Relaxed structures: F-43m CdTe(110) on F-43m BAs(100)

3 cells of CdTe(110) on 8 of BAs(100), with [001] along [011]; the film is strained by +3.6% and −2.3% in the plane and −1.0% along its normal. The learned potential PET-MAD placed the film on the substrate, for up to three pairs of terminations. DFT then relaxed up to 6 Å on each side of the interface, with the rest of the substrate held and the rest of the film rigid, and the same atoms of each slab alone.

The interface (80 As, 80 B, 30 Cd and 30 Te atoms), relaxed in r2SCAN+rVV10:
220
Lattice="6.7606 0 0 0 13.5212 0 0 0 60.48" pbc="T T F"
As 3.379 2.132 7.135
As 3.378 4.646 7.135
As 3.379 8.892 7.135
As 3.378 11.406 7.135
B 2.387 1.757 8.872
B 4.371 1.76 8.875
B 2.39 5.006 8.878
B 4.367 5.01 8.88
B 2.387 8.517 8.872
B 4.371 8.52 8.875
B 2.39 11.767 8.878
B 4.367 11.771 8.88
As 1.796 0.002 9.756
As 4.967 0.004 9.753
As 1.796 6.762 9.756
As 4.967 6.765 9.753
As 1.741 3.38 9.891
As 5.02 3.385 9.89
As 1.741 10.141 9.891
As 5.02 10.146 9.89
B 0 0.001 10.899
B 0 6.762 10.899
B 0 3.382 11.011
B 0 10.142 11.011
B 3.382 0.001 11.13
B 3.382 6.762 11.13
B 3.381 3.38 11.192
B 3.381 10.141 11.192
As 0.001 1.676 12.195
As 0.001 5.089 12.195
As 0.001 8.436 12.195
As 0.001 11.85 12.195
As 3.381 1.679 12.301
As 3.381 5.083 12.301
As 3.381 8.44 12.301
As 3.381 11.843 12.301
B 1.69 1.69 13.439
B 5.07 1.69 13.439
B 1.69 5.07 13.439
B 5.07 5.07 13.439
B 1.69 8.451 13.439
B 5.07 8.451 13.439
B 1.69 11.831 13.439
B 5.07 11.831 13.439
As 1.69 0 14.634
As 5.07 0 14.634
As 1.69 3.38 14.634
As 5.07 3.38 14.634
As 1.69 6.761 14.634
As 5.07 6.761 14.634
As 1.69 10.141 14.634
As 5.07 10.141 14.634
B 0 0 15.829
B 3.38 0 15.829
B 0 3.38 15.829
B 3.38 3.38 15.829
B 0 6.761 15.829
B 3.38 6.761 15.829
B 0 10.141 15.829
B 3.38 10.141 15.829
As 0 1.69 17.024
As 3.38 1.69 17.024
As 0 5.07 17.024
As 3.38 5.07 17.024
As 0 8.451 17.024
As 3.38 8.451 17.024
As 0 11.831 17.024
As 3.38 11.831 17.024
B 1.69 1.69 18.219
B 5.07 1.69 18.219
B 1.69 5.07 18.219
B 5.07 5.07 18.219
B 1.69 8.451 18.219
B 5.07 8.451 18.219
B 1.69 11.831 18.219
B 5.07 11.831 18.219
As 1.69 0 19.414
As 5.07 0 19.414
As 1.69 3.38 19.414
As 5.07 3.38 19.414
As 1.69 6.761 19.414
As 5.07 6.761 19.414
As 1.69 10.141 19.414
As 5.07 10.141 19.414
B 0 0 20.61
B 3.38 0 20.61
B 0 3.38 20.61
B 3.38 3.38 20.61
B 0 6.761 20.61
B 3.38 6.761 20.61
B 0 10.141 20.61
B 3.38 10.141 20.61
As 0 1.69 21.805
As 3.38 1.69 21.805
As 0 5.07 21.805
As 3.38 5.07 21.805
As 0 8.451 21.805
As 3.38 8.451 21.805
As 0 11.831 21.805
As 3.38 11.831 21.805
B 1.69 1.69 23
B 5.07 1.69 23
B 1.69 5.07 23
B 5.07 5.07 23
B 1.69 8.451 23
B 5.07 8.451 23
B 1.69 11.831 23
B 5.07 11.831 23
As 1.69 0 24.195
As 5.07 0 24.195
As 1.69 3.38 24.195
As 5.07 3.38 24.195
As 1.69 6.761 24.195
As 5.07 6.761 24.195
As 1.69 10.141 24.195
As 5.07 10.141 24.195
B 0 0 25.39
B 3.38 0 25.39
B 0 3.38 25.39
B 3.38 3.38 25.39
B 0 6.761 25.39
B 3.38 6.761 25.39
B 0 10.141 25.39
B 3.38 10.141 25.39
As 3.397 5.07 26.512
As 3.338 11.831 26.543
As 0.01 1.686 26.599
As 3.375 1.683 26.645
As 0.028 5.07 26.553
As 0.01 8.455 26.599
As 3.375 8.458 26.644
As 6.737 11.831 26.585
B 1.762 5.07 27.708
B 5.06 5.07 27.662
B 4.985 11.831 27.708
B 5.12 1.679 27.826
B 5.12 8.461 27.824
B 1.694 11.831 27.753
B 1.649 1.678 27.87
B 1.649 8.463 27.87
As 5.112 3.44 28.931
As 5.113 6.701 28.93
As 1.75 3.433 28.998
As 1.752 6.708 28.997
As 1.611 10.208 29.048
As 5.029 10.196 28.985
As 1.611 13.454 29.049
As 5.029 13.465 28.985
B 0.049 4.239 29.778
B 0.05 5.901 29.775
B 6.672 10.947 30.026
B 6.672 12.714 30.027
B 3.481 3.445 30.144
B 3.483 6.694 30.143
B 3.319 10.158 30.191
B 3.319 13.503 30.192
As 3.623 1.735 31.304
As 3.623 8.404 31.303
As 3.629 5.07 31.428
As 3.62 11.83 31.395
Cd 6.331 0.277 32.164
Cd 6.419 5.056 32.161
Cd 6.33 9.85 32.161
Te 1.542 2.5 32.757
Te 1.544 7.628 32.754
Te 1.661 11.824 33.062
Te 5.277 5.056 34.831
Te 5.259 0.572 34.857
Cd 3.497 2.798 34.9
Cd 3.496 7.314 34.899
Te 5.261 9.538 34.856
Cd 3.662 11.814 35.092
Cd 0.116 0.546 37.194
Te 1.827 2.799 37.193
Cd 0.116 5.053 37.194
Te 1.827 7.306 37.193
Cd 0.116 9.56 37.194
Te 1.827 11.813 37.193
Te 5.207 0.546 39.477
Cd 3.497 2.8 39.479
Te 5.207 5.053 39.477
Cd 3.497 7.307 39.479
Te 5.207 9.56 39.477
Cd 3.497 11.814 39.479
Cd 0.116 0.546 41.763
Te 1.827 2.799 41.762
Cd 0.116 5.053 41.763
Te 1.827 7.306 41.762
Cd 0.116 9.56 41.763
Te 1.827 11.813 41.762
Te 5.207 0.546 44.047
Cd 3.497 2.8 44.048
Te 5.207 5.053 44.047
Cd 3.497 7.307 44.048
Te 5.207 9.56 44.047
Cd 3.497 11.814 44.048
Cd 0.116 0.546 46.333
Te 1.827 2.799 46.332
Cd 0.116 5.053 46.333
Te 1.827 7.306 46.332
Cd 0.116 9.56 46.333
Te 1.827 11.813 46.332
Te 5.207 0.546 48.617
Cd 3.497 2.8 48.618
Te 5.207 5.053 48.617
Cd 3.497 7.307 48.618
Te 5.207 9.56 48.617
Cd 3.497 11.814 48.618
Te 1.773 2.814 50.857
Te 1.773 7.321 50.857
Te 1.773 11.829 50.857
Cd 0.054 0.562 50.987
Cd 0.054 5.069 50.987
Cd 0.054 9.576 50.987
Cd 3.974 2.816 52.539
Cd 3.974 7.323 52.539
Cd 3.974 11.83 52.539
Te 5.341 0.561 53.369
Te 5.341 5.069 53.369
Te 5.341 9.576 53.369

The strained slab of F-43m CdTe(110) alone (30 Cd and 30 Te atoms), relaxed in r2SCAN+rVV10:
60
Lattice="6.7606 0 0 0 13.5212 0 0 0 34.56" pbc="T T F"
Te 1.903 2.787 6.821
Te 1.907 7.296 6.818
Te 1.903 11.8 6.816
Cd 0.538 0.534 7.65
Cd 0.538 9.548 7.647
Cd 0.539 5.043 7.652
Cd 3.38 2.788 9.2
Cd 3.38 7.296 9.2
Cd 3.378 11.802 9.198
Te 5.096 0.532 9.331
Te 5.097 5.041 9.332
Te 5.096 9.548 9.331
Cd 0.06 0.519 11.568
Te 1.77 2.772 11.567
Cd 0.06 5.026 11.568
Te 1.77 7.279 11.567
Cd 0.06 9.533 11.568
Te 1.77 11.786 11.567
Te 5.15 0.518 13.852
Cd 3.44 2.772 13.853
Te 5.15 5.025 13.852
Cd 3.44 7.279 13.853
Te 5.15 9.532 13.852
Cd 3.44 11.787 13.853
Cd 0.06 0.519 16.138
Te 1.77 2.772 16.137
Cd 0.06 5.026 16.138
Te 1.77 7.279 16.137
Cd 0.06 9.533 16.138
Te 1.77 11.786 16.137
Te 5.15 0.518 18.421
Cd 3.44 2.772 18.422
Te 5.15 5.025 18.421
Cd 3.44 7.279 18.422
Te 5.15 9.532 18.421
Cd 3.44 11.787 18.422
Cd 0.06 0.519 20.707
Te 1.77 2.772 20.706
Cd 0.06 5.026 20.707
Te 1.77 7.279 20.706
Cd 0.06 9.533 20.707
Te 1.77 11.786 20.706
Te 5.15 0.518 22.991
Cd 3.44 2.772 22.992
Te 5.15 5.025 22.991
Cd 3.44 7.279 22.992
Te 5.15 9.532 22.991
Cd 3.44 11.787 22.992
Te 1.717 2.787 25.232
Te 1.717 7.294 25.232
Te 1.717 11.801 25.232
Cd 6.758 0.535 25.361
Cd 6.758 5.042 25.361
Cd 6.758 9.549 25.361
Cd 3.918 2.789 26.913
Cd 3.918 7.296 26.913
Cd 3.918 11.803 26.913
Te 5.284 0.534 27.743
Te 5.284 5.041 27.743
Te 5.284 9.548 27.743

The interface (80 As, 80 B, 30 Cd and 30 Te atoms), relaxed in r2SCAN+rVV10:
220
Lattice="6.7606 0 0 0 13.5212 0 0 0 60.48" pbc="T T F"
B 3.373 3.38 7.385
B 3.373 10.141 7.385
B 3.384 0 7.613
B 3.384 6.761 7.613
As 0.004 2.063 8.284
As 0.002 4.701 8.285
As 0.004 8.824 8.284
As 0.002 11.462 8.285
As 3.384 1.738 8.466
As 3.382 5.024 8.466
As 3.384 8.499 8.466
As 3.382 11.785 8.466
B 1.58 1.749 9.618
B 5.19 1.747 9.621
B 1.578 5.013 9.62
B 5.188 5.011 9.623
B 1.58 8.509 9.618
B 5.19 8.507 9.621
B 1.578 11.774 9.62
B 5.188 11.772 9.623
As 1.65 0.001 10.751
As 5.112 0 10.753
As 1.65 6.762 10.751
As 5.112 6.76 10.753
As 1.713 3.381 10.86
As 5.05 3.379 10.861
As 1.713 10.142 10.86
As 5.05 10.14 10.861
B 3.38 0 11.944
B 3.38 6.76 11.944
B 0 0 11.99
B 0.001 3.38 12.016
B 3.381 3.38 12.038
B 0 6.761 11.99
B 0.001 10.141 12.016
B 3.381 10.14 12.038
As 0 1.69 13.187
As 3.38 1.69 13.187
As 0 5.07 13.187
As 3.38 5.07 13.187
As 0 8.451 13.187
As 3.38 8.451 13.187
As 0 11.831 13.187
As 3.38 11.831 13.187
B 1.69 1.69 14.382
B 5.07 1.69 14.382
B 1.69 5.07 14.382
B 5.07 5.07 14.382
B 1.69 8.451 14.382
B 5.07 8.451 14.382
B 1.69 11.831 14.382
B 5.07 11.831 14.382
As 1.69 0 15.577
As 5.07 0 15.577
As 1.69 3.38 15.577
As 5.07 3.38 15.577
As 1.69 6.761 15.577
As 5.07 6.761 15.577
As 1.69 10.141 15.577
As 5.07 10.141 15.577
B 0 0 16.772
B 3.38 0 16.772
B 0 3.38 16.772
B 3.38 3.38 16.772
B 0 6.761 16.772
B 3.38 6.761 16.772
B 0 10.141 16.772
B 3.38 10.141 16.772
As 0 1.69 17.968
As 3.38 1.69 17.968
As 0 5.07 17.968
As 3.38 5.07 17.968
As 0 8.451 17.968
As 3.38 8.451 17.968
As 0 11.831 17.968
As 3.38 11.831 17.968
B 1.69 1.69 19.163
B 5.07 1.69 19.163
B 1.69 5.07 19.163
B 5.07 5.07 19.163
B 1.69 8.451 19.163
B 5.07 8.451 19.163
B 1.69 11.831 19.163
B 5.07 11.831 19.163
As 1.69 0 20.358
As 5.07 0 20.358
As 1.69 3.38 20.358
As 5.07 3.38 20.358
As 1.69 6.761 20.358
As 5.07 6.761 20.358
As 1.69 10.141 20.358
As 5.07 10.141 20.358
B 0 0 21.553
B 3.38 0 21.553
B 0 3.38 21.553
B 3.38 3.38 21.553
B 0 6.761 21.553
B 3.38 6.761 21.553
B 0 10.141 21.553
B 3.38 10.141 21.553
As 0 1.69 22.748
As 3.38 1.69 22.748
As 0 5.07 22.748
As 3.38 5.07 22.748
As 0 8.451 22.748
As 3.38 8.451 22.748
As 0 11.831 22.748
As 3.38 11.831 22.748
B 1.69 1.69 23.943
B 5.07 1.69 23.943
B 1.69 5.07 23.943
B 5.07 5.07 23.943
B 1.69 8.451 23.943
B 5.07 8.451 23.943
B 1.69 11.831 23.943
B 5.07 11.831 23.943
As 1.69 0 25.138
As 5.07 0 25.138
As 1.69 3.38 25.138
As 5.07 3.38 25.138
As 1.69 6.761 25.138
As 5.07 6.761 25.138
As 1.69 10.141 25.138
As 5.07 10.141 25.138
B 3.388 -0.001 26.347
B 3.388 3.38 26.347
B 6.752 3.392 26.318
B 3.39 6.75 26.318
B 6.749 6.752 26.345
B 6.749 10.148 26.345
B 3.39 10.151 26.318
B 6.752 13.509 26.318
As 3.398 1.689 27.544
As 6.748 1.69 27.452
As 3.39 8.45 27.454
As 6.732 8.45 27.515
As 3.393 5.082 27.554
As 6.742 5.058 27.565
As 3.393 11.819 27.555
As 6.742 11.843 27.565
B 1.615 1.689 28.633
B 1.719 8.45 28.596
B 5.158 1.689 28.716
B 1.693 5.069 28.749
B 5.013 8.45 28.705
B 1.693 11.831 28.748
B 5.059 5.059 28.839
B 5.06 11.841 28.839
As 1.739 0.039 29.881
As 1.739 3.339 29.882
As 1.64 6.839 29.862
As 1.64 10.061 29.862
As 5.081 0.049 30.019
As 5.081 3.33 30.02
As 5.051 6.823 30.008
As 5.051 10.077 30.009
B 3.374 0.865 30.763
B 3.374 2.512 30.763
B 3.294 6.646 30.96
B 3.294 10.253 30.96
Cd 0.035 8.453 31.572
Cd 0.195 3.65 31.963
Cd 0.195 13.245 31.963
Te 2.894 1.687 32.864
Te 2.82 5.917 32.865
Te 2.819 10.976 32.867
Te 6.642 8.445 34.438
Te 6.525 3.956 34.68
Cd 4.904 6.268 34.651
Cd 4.905 10.621 34.651
Te 6.525 12.934 34.679
Cd 4.926 1.684 34.757
Te 3.203 1.684 36.946
Cd 1.492 3.938 36.947
Te 3.203 6.191 36.946
Cd 1.492 8.445 36.947
Te 3.203 10.698 36.946
Cd 1.492 12.953 36.947
Cd 4.873 1.685 39.232
Te 6.583 3.938 39.231
Cd 4.873 6.192 39.232
Te 6.583 8.445 39.231
Cd 4.873 10.699 39.232
Te 6.583 12.952 39.231
Te 3.203 1.684 41.516
Cd 1.492 3.938 41.517
Te 3.203 6.191 41.516
Cd 1.492 8.445 41.517
Te 3.203 10.698 41.516
Cd 1.492 12.953 41.517
Cd 4.873 1.685 43.802
Te 6.583 3.938 43.8
Cd 4.873 6.192 43.802
Te 6.583 8.445 43.8
Cd 4.873 10.699 43.802
Te 6.583 12.952 43.8
Te 3.203 1.684 46.085
Cd 1.492 3.938 46.087
Te 3.203 6.191 46.085
Cd 1.492 8.445 46.087
Te 3.203 10.698 46.085
Cd 1.492 12.953 46.087
Cd 4.873 1.685 48.371
Te 6.583 3.938 48.37
Cd 4.873 6.192 48.371
Te 6.583 8.445 48.37
Cd 4.873 10.699 48.371
Te 6.583 12.952 48.37
Te 3.149 1.699 50.611
Te 3.149 6.206 50.611
Te 3.149 10.713 50.611
Cd 1.43 3.954 50.741
Cd 1.43 8.461 50.741
Cd 1.43 12.969 50.741
Cd 5.351 1.701 52.292
Cd 5.351 6.208 52.292
Cd 5.351 10.715 52.292
Te 6.717 3.954 53.123
Te 6.717 8.461 53.123
Te 6.717 12.968 53.123
